Relaxed point defects in NiSb23O37H5 (P1)

Each is one defect in a periodic cell, named by the atoms that it adds and removes. Nearby atoms may have rearranged, and its site needn't be the most stable one. Unless it was free, the lattice is the bulk crystal's, which may come from another functional.

One H vacancy (H24Ni5O185Sb115, charge -1), relaxed in r2SCAN+rVV10:
329
Lattice="-11.6016 -5.5761 -11.7719 11.6638 5.4865 -11.7914 15.5329 -11.1111 -0.0847" pbc="T T T"
H 2.768 -2.087 -22.691
O 14.07 -11.189 -22.331
O 5.44 -2.982 -22.174
O 2.593 -2.947 -22.244
O 1.452 -0.156 -22.127
H 4.485 -3.04 -21.951
Sb -0.077 -1.384 -21.801
Sb 7.799 -7.092 -21.49
Sb 11.709 -6.953 -21.438
O 14.115 -8.4 -21.181
H 2.913 -0.781 -21.201
O 9.267 -8.383 -21.145
O 5.411 -5.686 -21.088
O 10.269 -5.611 -21.129
H 3.69 -1.923 -20.453
O 3.615 -0.954 -20.544
O 15.569 -10.476 -19.699
Sb 9.631 -9.664 -19.654
Sb 13.741 -9.68 -19.694
Sb 17.397 -9.657 -19.654
O 7.819 -6.286 -19.67
O 3.964 -3.595 -19.677
O 11.694 -7.713 -19.591
Sb 2.141 -4.353 -19.634
Sb 5.78 -4.384 -19.631
Sb 9.919 -4.355 -19.624
O 6.352 -8.37 -18.237
O 9.259 -8.364 -18.197
O 14.114 -8.374 -18.236
O 17.009 -8.372 -18.191
O 5.393 -5.653 -18.135
O 13.175 -5.655 -18.125
O 2.487 -5.633 -18.146
O 10.269 -5.642 -18.142
Sb 7.796 -7.079 -17.829
Sb 15.556 -7.078 -17.83
Sb 3.93 -6.939 -17.764
Sb 11.715 -6.948 -17.765
Sb 11.758 -12.588 -17.589
Sb 7.834 -12.339 -17.591
Sb 7.829 -1.239 -17.58
Sb 3.982 -1.462 -17.521
Sb 11.742 -1.492 -17.524
Sb 0.075 -1.233 -17.542
O 9.34 -11.06 -17.254
O 5.443 -2.805 -17.253
O 10.247 -2.799 -17.25
O 6.353 -11.06 -17.189
O 14.124 -11.065 -17.219
O -5.259 -2.78 -17.186
O -2.3 -2.792 -17.177
O 2.48 -2.76 -17.237
O 13.206 -2.82 -17.203
O 6.345 0.034 -17.16
O 9.308 0.05 -17.192
O 1.549 0.063 -17.165
O 7.872 -13.113 -15.767
Sb 13.734 -9.78 -15.77
Sb 17.429 -9.75 -15.803
Sb 1.92 -9.741 -15.763
Sb 9.678 -9.745 -15.82
O 7.836 -9.002 -15.827
O 15.576 -8.993 -15.779
Ni 19.472 -8.371 -15.775
Ni 3.938 -8.349 -15.758
O 3.934 -4.829 -15.787
Sb 2.117 -4.057 -15.777
Sb 5.777 -4.114 -15.791
Sb 9.871 -4.081 -15.777
Sb 17.663 -4.1 -15.77
O 7.855 -2.046 -15.774
O 3.983 -11.858 -15.705
O 11.748 -11.864 -15.743
Sb 5.991 -9.741 -15.747
O 0.071 -8.978 -15.724
Ni 11.705 -8.356 -15.746
O 19.492 -4.854 -15.742
O -3.791 -4.822 -15.686
O 11.696 -4.849 -15.73
Sb -5.617 -4.059 -15.712
Sb -1.959 -4.075 -15.708
Sb 13.528 -4.11 -15.729
O 15.609 -2.055 -15.749
O 0.099 -2.03 -15.725
O 3.978 -0.768 -15.667
O 11.727 -0.778 -15.674
Sb 5.957 1.305 -15.698
Sb 9.652 1.34 -15.738
O 7.799 2.099 -15.71
O 5.496 -13.901 -14.259
O 14.125 -11.081 -14.321
O 1.57 -11.029 -14.295
O 6.363 -11.039 -14.289
O 9.322 -11.013 -14.343
O 2.501 -2.819 -14.255
O 5.508 -2.808 -14.315
O 10.186 -2.8 -14.286
O 18.014 -2.835 -14.258
O 6.363 0.015 -14.252
O 9.295 0.042 -14.283
O 14.113 0.023 -14.262
O 1.534 0.071 -14.259
O -5.255 -2.797 -14.203
O -2.278 -2.797 -14.21
O 13.192 -2.839 -14.23
Sb 4.013 -12.626 -13.894
Sb 11.771 -12.633 -13.929
Sb 7.866 -12.321 -13.949
Sb 4.022 -1.587 -13.857
Sb 11.695 -1.581 -13.864
Sb 0.09 -1.263 -13.902
Sb 7.848 -1.309 -13.943
Sb 15.601 -1.279 -13.932
Sb 23.309 -7.139 -13.764
Sb 19.438 -6.958 -13.751
Sb 3.893 -6.923 -13.753
Sb 0.049 -7.082 -13.675
Sb 15.54 -7.11 -13.728
Sb 7.82 -6.957 -13.737
Sb 11.648 -6.96 -13.7
Sb -3.838 -6.92 -13.68
O 5.345 -5.627 -13.454
O 17.027 -8.37 -13.352
O 6.387 -8.347 -13.427
O 10.208 -5.651 -13.351
O 2.432 -5.625 -13.391
O 17.993 -5.64 -13.403
O -1.395 -8.4 -13.291
O 14.118 -8.438 -13.34
O 1.518 -8.348 -13.28
O -2.35 -5.669 -13.272
O 13.141 -5.705 -13.31
O 20.931 -5.711 -13.339
O -5.284 -5.603 -13.337
O 6.339 2.664 -13.278
O 9.254 2.717 -13.28
O 9.251 -8.268 -13.234
Sb 17.459 -9.739 -11.987
O 7.623 -6.022 -12.026
Sb 17.662 -4.275 -11.963
Sb 2.228 -4.208 -11.957
Sb 5.787 -15.48 -11.854
O 3.998 -14.614 -11.906
O 15.638 -10.558 -11.903
O 7.895 -10.495 -11.898
Sb -1.716 -9.768 -11.89
Sb 13.798 -9.795 -11.929
Sb 1.948 -9.709 -11.91
Sb 9.717 -9.673 -11.941
Sb 6.1 -9.62 -11.941
O 19.394 -7.751 -11.926
O -3.888 -7.713 -11.856
O 3.929 -7.689 -11.913
O 11.661 -7.749 -11.876
O 15.5 -6.379 -11.857
O 23.25 -6.393 -11.891
Sb 5.948 -4.484 -11.916
Sb 21.287 -4.414 -11.852
Sb -5.602 -4.226 -11.903
O 11.621 -3.594 -11.867
O 19.495 -3.552 -11.906
O 4.057 -3.541 -11.939
O 15.609 0.543 -11.86
Sb 6.019 1.295 -11.875
Sb 13.766 1.294 -11.901
Sb 9.674 1.353 -11.906
O 11.619 3.36 -11.859
O 0.127 -10.525 -11.847
O -0.048 -6.37 -11.793
O -7.798 -6.348 -11.802
Sb -1.981 -4.38 -11.783
Sb 9.769 -4.405 -11.838
Sb 13.432 -4.383 -11.819
O -3.771 -3.51 -11.842
O 7.857 0.544 -11.828
H 16.288 -6.584 -11.309
H 24.038 -6.574 -11.335
H 0.772 -6.465 -11.257
H -7.009 -6.524 -11.245
H 6.881 -7.384 -11.103
H 22.147 -7.617 -10.987
H -1.098 -7.58 -10.909
H 14.392 -7.597 -10.949
O 6.714 -8.246 -10.636
O 14.247 -8.465 -10.507
O -1.298 -8.436 -10.461
O -5.37 -5.573 -10.472
O 2.42 -5.577 -10.522
O 17.916 -5.615 -10.531
O 6.445 2.636 -10.451
O 1.569 -8.484 -10.374
O 17.075 -8.508 -10.449
O 13.068 -5.689 -10.378
O 20.832 -5.693 -10.418
O 5.354 -5.619 -10.414
O 10.174 -5.618 -10.355
O 9.291 2.595 -10.379
O 9.433 -8.543 -10.299
H 8.473 -8.312 -10.265
O -2.454 -5.648 -10.347
H 16.117 -8.559 -10.231
H 0.608 -8.521 -10.171
H 8.334 2.539 -10.159
Sb 19.302 -6.923 -10.093
Sb 3.843 -6.846 -10.084
Sb -3.981 -6.878 -10.027
Sb 11.557 -6.949 -10.026
Sb 3.907 -12.566 -9.701
Sb 11.657 -12.588 -9.735
Sb 7.777 -12.437 -9.673
Sb 3.91 -1.491 -9.668
Sb 11.601 -1.535 -9.692
Sb 15.53 -1.378 -9.666
Sb 0.023 -1.354 -9.609
Sb 7.76 -1.385 -9.613
H 14.542 -6.29 -9.47
H 22.297 -6.318 -9.495
O 5.372 -13.86 -9.354
O 14.125 -11.115 -9.377
H -0.99 -6.278 -9.419
H 6.708 -6.305 -9.401
O 2.451 -2.804 -9.353
O 17.941 -2.831 -9.404
O 14.089 -0.034 -9.363
O 1.529 -11.173 -9.287
O 9.29 -11.217 -9.303
O 6.363 -11.079 -9.337
O -5.327 -2.802 -9.343
O -2.407 -2.767 -9.301
O 10.149 -2.829 -9.32
O 13.077 -2.814 -9.343
O 5.382 -2.739 -9.266
O 1.506 -0.089 -9.254
O 9.248 -0.109 -9.271
O 6.339 -0.015 -9.309
O 15.234 -6.47 -8.803
O 22.993 -6.489 -8.831
H 7.461 -7.459 -8.66
H 23.075 -7.457 -8.745
H -0.204 -7.413 -8.67
H 15.314 -7.439 -8.725
O -0.298 -6.445 -8.75
O 7.215 -6.518 -8.593
O 3.93 -11.77 -7.874
O 11.696 -11.787 -7.912
Sb 9.651 -9.877 -7.888
Sb 13.779 -9.865 -7.867
Sb 17.416 -9.906 -7.886
O 0.078 -9.077 -7.873
O 7.835 -9.1 -7.861
O 15.603 -9.107 -7.908
O 3.908 -4.88 -7.866
O 19.404 -4.904 -7.912
Sb 2.081 -4.089 -7.873
Sb 17.577 -4.11 -7.91
O 11.646 -0.709 -7.873
O 7.77 -13.208 -7.825
Sb 1.893 -9.867 -7.834
Sb 6.014 -9.854 -7.812
O -3.872 -4.862 -7.84
O 11.649 -4.906 -7.836
Sb -5.701 -4.069 -7.846
Sb 9.817 -4.127 -7.846
Sb 13.469 -4.08 -7.847
Sb -2.043 -4.043 -7.805
Sb 5.733 -4.049 -7.808
O 0.004 -2.109 -7.76
O 7.76 -2.117 -7.755
O 15.511 -2.128 -7.818
O 3.903 -0.676 -7.84
Sb 5.996 1.234 -7.8
Sb 9.634 1.189 -7.823
O 7.822 1.992 -7.846
O 9.281 -11.152 -6.365
O 14.132 -11.147 -6.379
O -5.328 -2.752 -6.397
O 2.437 -2.778 -6.41
O 10.191 -2.8 -6.397
O 13.09 -2.777 -6.393
O 6.367 -11.144 -6.337
O -2.428 -2.753 -6.344
O 5.33 -2.77 -6.332
O 1.501 -0.06 -6.295
O 9.258 -0.067 -6.308
O 6.349 -0.043 -6.308
Sb 11.648 -12.569 -6.076
Sb 7.832 -12.448 -5.998
Sb 3.87 -1.471 -6.005
Sb 11.631 -1.488 -6.031
Sb 0.041 -1.351 -5.935
Sb 7.794 -1.352 -5.937
Sb 15.607 -6.991 -5.781
Sb 3.932 -6.752 -5.778
Sb 11.687 -6.76 -5.797
Sb 7.842 -6.984 -5.749
O 14.123 -8.301 -5.475
O 17.079 -8.309 -5.46
O 6.353 -8.294 -5.446
O 9.318 -8.299 -5.426
O 2.447 -5.472 -5.377
O 5.405 -5.456 -5.4
O 10.21 -5.48 -5.38
O 13.17 -5.471 -5.427
O 15.594 -10.345 -3.976
Sb 9.661 -9.596 -3.972
Sb 13.766 -9.587 -4.006
Sb 17.423 -9.593 -3.991
O 11.723 -7.553 -3.977
Sb 5.748 -4.147 -3.964
O 7.827 -6.272 -3.897
Sb 2.052 -4.185 -3.935
Sb 9.829 -4.179 -3.943
O 3.893 -3.392 -3.927
Ni 0.027 -2.757 -3.918
Ni 7.791 -2.764 -3.925
O 9.339 -8.327 -2.462
O 14.121 -8.329 -2.487
O 10.223 -5.477 -2.49
O 5.394 -5.441 -2.499
Sb 11.716 -6.776 -2.16
Sb 7.85 -7.058 -2.092
Sb 3.867 -1.512 -1.905
Sb 0.005 -1.34 -1.893
O 14.093 -11.134 -1.634
O 2.423 -2.815 -1.504
O 5.345 -2.767 -1.507
O 1.493 -0.086 -1.486
Sb 13.77 -9.759 -0.204
Sb 5.768 -4.132 -0.137

O in place of one Ni atom (H25Ni4O186Sb115, charge -2), relaxed in r2SCAN+rVV10:
330
Lattice="-11.6016 -5.5761 -11.7719 11.6638 5.4865 -11.7914 15.5329 -11.1111 -0.0847" pbc="T T T"
H 2.817 -2.097 -22.756
O 14.091 -11.179 -22.33
O 2.584 -2.936 -22.285
O 5.505 -3.043 -22.191
O 1.467 -0.154 -22.138
H 4.546 -3.061 -21.993
Sb -0.055 -1.386 -21.819
Sb 7.798 -7.095 -21.498
Sb 11.699 -6.962 -21.446
O 14.125 -8.408 -21.181
H 2.927 -0.794 -21.228
O 9.277 -8.377 -21.141
O 5.442 -5.73 -21.067
O 10.267 -5.618 -21.133
H 3.708 -1.936 -20.49
O 3.594 -0.968 -20.536
O 15.582 -10.484 -19.695
Sb 13.755 -9.692 -19.7
Sb 17.407 -9.662 -19.653
O 7.839 -6.289 -19.673
Sb 5.804 -4.388 -19.662
O 3.991 -3.596 -19.66
Sb 9.637 -9.656 -19.647
O 11.689 -7.716 -19.595
Sb 2.168 -4.361 -19.627
Sb 9.917 -4.362 -19.632
O 6.366 -8.375 -18.22
O 9.258 -8.364 -18.184
O 14.119 -8.383 -18.239
O 17.01 -8.376 -18.19
O 13.177 -5.665 -18.136
O 2.528 -5.632 -18.127
O 5.428 -5.647 -18.131
O 10.267 -5.646 -18.144
Sb 7.802 -7.065 -17.836
Sb 15.556 -7.078 -17.842
Sb 11.714 -6.951 -17.77
Sb 3.973 -6.946 -17.764
Sb 11.768 -12.585 -17.587
Sb 7.863 -12.351 -17.602
Sb 7.813 -1.246 -17.556
Sb 3.978 -1.479 -17.528
Sb 11.736 -1.488 -17.514
Sb 0.077 -1.24 -17.539
O 6.385 -11.068 -17.195
O 14.133 -11.066 -17.22
O 9.337 -11.05 -17.231
O -5.242 -2.775 -17.173
O -2.281 -2.772 -17.167
O 2.494 -2.784 -17.217
O 5.455 -2.788 -17.206
O 10.246 -2.802 -17.229
O 13.198 -2.813 -17.186
O 6.326 0.031 -17.151
O 9.287 0.044 -17.173
O 1.552 0.056 -17.161
O 7.892 -13.139 -15.787
Sb 1.973 -9.768 -15.766
Sb 5.997 -9.776 -15.753
Sb 9.69 -9.753 -15.786
Sb 13.738 -9.783 -15.774
Sb 17.431 -9.752 -15.803
O 0.171 -8.966 -15.777
O 7.84 -8.991 -15.752
O 15.578 -8.994 -15.771
Ni 11.716 -8.357 -15.753
Ni 19.459 -8.364 -15.77
O 19.483 -4.874 -15.76
Sb 2.147 -4.078 -15.751
Sb 9.887 -4.095 -15.765
Sb 17.663 -4.08 -15.81
O 4.015 -11.873 -15.712
O 11.761 -11.838 -15.745
Ni 3.98 -8.35 -15.74
O 11.708 -4.871 -15.746
O -3.753 -4.82 -15.662
O 3.973 -4.831 -15.726
Sb -5.583 -4.073 -15.707
Sb -1.935 -4.051 -15.692
Sb 5.801 -4.083 -15.75
Sb 13.538 -4.109 -15.727
O 0.101 -2.033 -15.72
O 7.835 -2.041 -15.738
O 15.656 -2.029 -15.718
O 3.964 -0.766 -15.678
O 11.695 -0.805 -15.667
Sb 5.941 1.321 -15.705
Sb 9.636 1.348 -15.728
O 7.78 2.099 -15.701
O 5.524 -13.911 -14.276
O 6.395 -11.068 -14.298
O 14.14 -11.068 -14.316
O 1.594 -11.046 -14.294
O 9.333 -11.044 -14.325
O 18.007 -2.878 -14.253
O 6.329 0.021 -14.255
O 9.281 0.044 -14.274
O 1.548 0.058 -14.264
O 14.226 0.092 -14.27
O 13.163 -2.876 -14.226
O -5.253 -2.775 -14.217
O -2.263 -2.762 -14.207
O 2.494 -2.817 -14.238
O 5.475 -2.818 -14.24
O 10.216 -2.842 -14.233
Sb 7.879 -12.378 -13.968
Sb 4.028 -12.651 -13.898
Sb 11.769 -12.62 -13.93
Sb 11.72 -1.574 -13.865
Sb 3.99 -1.547 -13.867
Sb 0.091 -1.264 -13.898
Sb 7.825 -1.274 -13.915
Sb 15.668 -1.272 -13.862
Sb 23.298 -7.115 -13.765
Sb 0.045 -7.07 -13.674
Sb 7.798 -7.115 -13.727
Sb 15.553 -7.117 -13.725
Sb 11.672 -6.958 -13.716
Sb 3.925 -6.942 -13.712
Sb 19.434 -6.943 -13.749
Sb -3.816 -6.845 -13.6
O 17.969 -5.655 -13.393
O 2.485 -5.617 -13.367
O 10.222 -5.638 -13.389
O -1.415 -8.35 -13.286
O 6.362 -8.426 -13.323
O 9.278 -8.371 -13.325
O 14.114 -8.429 -13.323
O 17.027 -8.382 -13.345
O 1.516 -8.337 -13.285
O 5.422 -5.689 -13.319
O 13.152 -5.699 -13.31
O 20.903 -5.677 -13.33
O -5.255 -5.513 -13.276
O 6.318 2.694 -13.277
O 9.234 2.73 -13.29
O -2.308 -5.587 -13.203
Sb 17.471 -9.732 -11.967
Sb 17.652 -4.264 -11.978
Sb 5.819 -15.52 -11.893
O 4.03 -14.617 -11.912
O 15.65 -10.552 -11.891
O 0.117 -10.524 -11.869
O 7.878 -10.542 -11.876
Sb -1.721 -9.756 -11.925
Sb 6.037 -9.791 -11.92
Sb 13.808 -9.8 -11.92
Sb 1.94 -9.718 -11.935
Sb 9.7 -9.729 -11.946
O 3.889 -7.73 -11.885
O 11.63 -7.749 -11.89
O 19.389 -7.741 -11.922
O -7.823 -6.388 -11.876
O 7.736 -6.374 -11.855
O 23.244 -6.365 -11.895
Sb 21.261 -4.373 -11.854
Sb 9.886 -4.27 -11.949
Sb 2.162 -4.246 -11.923
O 3.994 -3.532 -11.883
O 11.712 -3.539 -11.872
O 19.47 -3.53 -11.867
O 7.839 0.574 -11.85
Sb 6 1.332 -11.861
Sb 13.798 1.288 -11.938
Sb 9.665 1.381 -11.903
O 11.597 3.362 -11.877
O -3.831 -7.645 -11.783
O 15.486 -6.386 -11.849
O -0.004 -6.331 -11.802
Sb 5.78 -4.393 -11.83
Sb 13.509 -4.39 -11.828
Sb -5.614 -4.193 -11.84
O -3.778 -3.452 -11.784
O 15.636 0.544 -11.848
Sb -1.986 -4.329 -11.694
H -7.04 -6.577 -11.32
H 8.521 -6.559 -11.293
H 16.282 -6.553 -11.296
H 24.033 -6.558 -11.343
H 0.779 -6.535 -11.245
H 22.145 -7.577 -11.003
H -1.146 -7.58 -10.891
H 6.628 -7.594 -10.945
H 14.405 -7.607 -10.944
O -1.27 -8.457 -10.464
O 6.459 -8.453 -10.496
O 14.231 -8.466 -10.495
O 2.408 -5.595 -10.499
O 10.136 -5.621 -10.533
O 17.901 -5.609 -10.537
O 6.435 2.682 -10.458
O 1.559 -8.494 -10.389
O 9.306 -8.487 -10.427
O 17.086 -8.5 -10.44
O 5.329 -5.679 -10.407
O 13.061 -5.678 -10.394
O 20.829 -5.664 -10.421
O -5.374 -5.524 -10.398
O 9.265 2.641 -10.401
O -2.455 -5.621 -10.274
H 8.353 -8.555 -10.194
H 16.138 -8.576 -10.194
H 0.596 -8.536 -10.188
H 8.311 2.574 -10.17
Sb 3.8 -6.891 -10.05
Sb 11.53 -6.9 -10.06
Sb 19.303 -6.899 -10.091
Sb -4.006 -6.859 -9.969
Sb 3.919 -12.582 -9.708
Sb 11.662 -12.582 -9.718
Sb 7.793 -12.447 -9.659
Sb 11.634 -1.524 -9.703
Sb 15.545 -1.393 -9.663
Sb 7.789 -1.337 -9.668
Sb 3.904 -1.474 -9.598
Sb 0.046 -1.359 -9.584
H 6.797 -6.29 -9.478
H 14.544 -6.31 -9.459
H 22.299 -6.294 -9.501
O 6.352 -11.102 -9.351
O 14.139 -11.116 -9.368
H -0.99 -6.279 -9.395
O 2.429 -2.808 -9.359
O 13.118 -2.809 -9.378
O 17.952 -2.838 -9.393
O 5.386 -13.86 -9.342
O 1.52 -11.183 -9.3
O 9.282 -11.179 -9.319
O -5.337 -2.773 -9.306
O -2.417 -2.768 -9.274
O 5.386 -2.75 -9.283
O 10.177 -2.811 -9.332
O 9.277 -0.055 -9.332
O 6.357 0.018 -9.349
O 14.124 -0.042 -9.344
O 1.521 -0.094 -9.21
O 7.507 -6.463 -8.83
O 15.248 -6.48 -8.805
O 22.989 -6.465 -8.831
H -0.2 -7.429 -8.669
H 7.568 -7.43 -8.718
H 15.339 -7.448 -8.723
H 23.065 -7.434 -8.738
O -0.282 -6.46 -8.746
O 3.919 -11.774 -7.885
O 11.677 -11.773 -7.895
Sb 9.661 -9.883 -7.859
Sb 13.803 -9.858 -7.862
O 0.079 -9.092 -7.867
O 7.845 -9.1 -7.92
O 15.635 -9.111 -7.897
O 3.925 -4.866 -7.9
O 11.624 -4.875 -7.878
O 19.413 -4.9 -7.909
Sb 2.1 -4.103 -7.865
Sb 13.454 -4.089 -7.871
Sb 17.583 -4.107 -7.902
O 11.698 -0.701 -7.89
Sb 9.652 1.251 -7.877
O 7.826 2.029 -7.867
O 7.781 -13.198 -7.809
Sb 1.893 -9.883 -7.849
Sb 17.446 -9.934 -7.823
Sb 6.019 -9.839 -7.842
O -3.886 -4.857 -7.808
Sb -5.71 -4.061 -7.825
Sb 5.798 -4.097 -7.838
Sb 9.763 -4.089 -7.818
Sb -2.054 -4.05 -7.784
O 7.805 -2.087 -7.837
O 15.547 -2.144 -7.809
O 3.944 -0.76 -7.759
Sb 6.003 1.224 -7.801
O -0.015 -2.113 -7.741
O 9.279 -11.153 -6.367
O 6.364 -11.136 -6.371
O 14.121 -11.149 -6.377
O -5.336 -2.751 -6.366
O 2.423 -2.774 -6.426
O 10.199 -2.763 -6.369
O 13.116 -2.767 -6.433
O 9.348 -0.016 -6.381
O -2.445 -2.753 -6.331
O 6.419 -0.031 -6.347
O 5.384 -2.889 -6.24
O 1.48 -0.065 -6.241
Sb 11.641 -12.561 -6.06
Sb 7.818 -12.428 -5.983
Sb 11.68 -1.466 -6.046
Sb 7.896 -1.353 -5.998
Sb 3.895 -1.589 -5.857
Sb 0.022 -1.364 -5.912
Sb 15.628 -7.013 -5.788
Sb 7.865 -6.937 -5.836
Sb 3.866 -6.776 -5.754
Sb 11.743 -6.787 -5.821
O 7.738 -4.18 -5.79
O 5.428 -5.581 -5.58
O 6.401 -8.299 -5.474
O 14.142 -8.313 -5.479
O 17.1 -8.335 -5.462
O 13.228 -5.486 -5.45
O 9.332 -8.273 -5.427
O 10.276 -5.512 -5.448
O 2.462 -5.419 -5.353
Sb 6.306 -4.199 -4.485
Sb 9.887 -4.151 -4.068
O 15.583 -10.355 -3.979
Sb 13.76 -9.589 -4.005
Sb 17.422 -9.635 -3.994
O 11.767 -7.564 -3.994
O 7.701 -6.156 -3.965
O 3.718 -3.063 -3.984
Sb 9.631 -9.533 -3.934
Sb 2.069 -4.093 -3.911
Ni -0.017 -2.761 -3.913
O 10.261 -5.444 -2.554
O 14.147 -8.351 -2.486
O 9.239 -8.22 -2.516
Sb 11.679 -6.763 -2.183
O 5.607 -5.643 -2.208
Sb 7.687 -6.929 -2.126
Sb 3.906 -1.592 -2.037
Sb -0.025 -1.34 -1.913
O 14.064 -11.129 -1.639
O 2.421 -2.818 -1.538
O 5.418 -2.737 -1.518
O 1.452 -0.078 -1.528
Sb 5.815 -4.188 -0.25
Sb 13.792 -9.746 -0.204
